Relaxed surfaces of Fe7Al (I4/mmm)

Miller indices refer to the conventional cell with roughly a = 4.1 Å, c = 11.5 Å. A slab's termination, or an adsorbate's site, needn't be the most stable one. Unless it was free, the lattice is the bulk crystal's, which may come from another functional.

A (001) slab with O added as an adsorbate (8 Al, 56 Fe and 1 O atoms, net moment 147.8 μB), relaxed in r2SCAN with the first 32 atoms held:
65
Lattice="8.1343 0 0 0 8.1343 0 0 0 24.1374" pbc="T T F"
Al 2.034 2.034 5.893
Al 6.101 2.034 5.893
Al 2.034 6.101 5.893
Al 6.101 6.101 5.893
Fe 0 0 5.955
Fe 4.067 0 5.955
Fe 0 4.067 5.955
Fe 4.067 4.067 5.955
Fe 2.034 0 7.268
Fe 6.101 0 7.268
Fe 0 2.034 7.268
Fe 4.067 2.034 7.268
Fe 2.034 4.067 7.268
Fe 6.101 4.067 7.268
Fe 0 6.101 7.268
Fe 4.067 6.101 7.268
Fe 0 0 8.714
Fe 4.067 0 8.714
Fe 2.034 2.034 8.662
Fe 6.101 2.034 8.662
Fe 0 4.067 8.714
Fe 4.067 4.067 8.714
Fe 2.034 6.101 8.662
Fe 6.101 6.101 8.662
Fe 2.034 0 10.081
Fe 6.101 0 10.081
Fe 0 2.034 10.081
Fe 4.067 2.034 10.081
Fe 2.034 4.067 10.081
Fe 6.101 4.067 10.081
Fe 0 6.101 10.081
Fe 4.067 6.101 10.081
Al 4.069 0.001 11.552
Al 8.133 0.002 11.552
Fe 2.034 2.033 11.564
Fe 6.1 2.033 11.569
Al 4.069 4.066 11.552
Al 8.133 4.065 11.551
Fe 2.035 6.102 11.553
Fe 6.1 6.101 11.564
Fe 2.033 0.019 13.032
Fe 0.002 2.034 13.047
Fe 4.064 2.034 13.047
Fe 2.033 4.048 13.03
Fe 6.101 4.069 13.047
Fe 4.086 6.1 13.032
Fe 8.116 6.1 13.03
Fe 6.101 8.132 13.047
Fe 2.033 6.1 14.338
Fe 0.002 4.069 14.45
Fe 4.065 4.07 14.448
Fe 0.003 8.132 14.448
Fe 4.064 8.131 14.447
Fe 2.033 2.035 14.507
Fe 6.1 2.033 14.478
Fe 6.102 6.101 14.507
Fe 0.014 2.032 15.819
Fe 4.05 2.032 15.819
Fe 2.035 4.112 15.847
Fe 6.099 4.081 15.819
Fe 0.045 6.102 15.847
Fe 6.099 8.117 15.819
Fe 4.021 6.102 15.851
Fe 2.035 8.088 15.851
O 2.039 6.106 16.458

A (001) slab (8 Al and 56 Fe atoms, net moment 148.7 μB), relaxed in r2SCAN with the first 32 atoms held:
64
Lattice="8.1343 0 0 0 8.1343 0 0 0 24.1374" pbc="T T F"
Al 2.034 2.034 5.893
Al 6.101 2.034 5.893
Al 2.034 6.101 5.893
Al 6.101 6.101 5.893
Fe 0 0 5.955
Fe 4.067 0 5.955
Fe 0 4.067 5.955
Fe 4.067 4.067 5.955
Fe 2.034 0 7.268
Fe 6.101 0 7.268
Fe 0 2.034 7.268
Fe 4.067 2.034 7.268
Fe 2.034 4.067 7.268
Fe 6.101 4.067 7.268
Fe 0 6.101 7.268
Fe 4.067 6.101 7.268
Fe 0 0 8.714
Fe 4.067 0 8.714
Fe 2.034 2.034 8.662
Fe 6.101 2.034 8.662
Fe 0 4.067 8.714
Fe 4.067 4.067 8.714
Fe 2.034 6.101 8.662
Fe 6.101 6.101 8.662
Fe 2.034 0 10.081
Fe 6.101 0 10.081
Fe 0 2.034 10.081
Fe 4.067 2.034 10.081
Fe 2.034 4.067 10.081
Fe 6.101 4.067 10.081
Fe 0 6.101 10.081
Fe 4.067 6.101 10.081
Al 0 0 11.556
Al 4.067 0 11.556
Fe 2.034 2.034 11.573
Fe 6.101 2.034 11.573
Al 0 4.067 11.557
Al 4.067 4.067 11.556
Fe 2.034 6.101 11.573
Fe 6.101 6.101 11.573
Fe 2.034 0 13.047
Fe 6.101 0 13.047
Fe 0 2.034 13.047
Fe 4.068 2.034 13.047
Fe 2.034 4.067 13.047
Fe 6.101 4.067 13.047
Fe 0 6.101 13.047
Fe 4.068 6.101 13.047
Fe 0 0 14.458
Fe 4.067 0 14.458
Fe 2.034 2.034 14.481
Fe 6.101 2.034 14.481
Fe 0 4.067 14.457
Fe 4.067 4.067 14.458
Fe 2.034 6.101 14.481
Fe 6.101 6.101 14.481
Fe 2.034 0 15.823
Fe 6.101 0 15.823
Fe 0 2.034 15.823
Fe 4.068 2.034 15.823
Fe 2.034 4.067 15.823
Fe 6.101 4.067 15.823
Fe 0 6.101 15.823
Fe 4.068 6.101 15.823
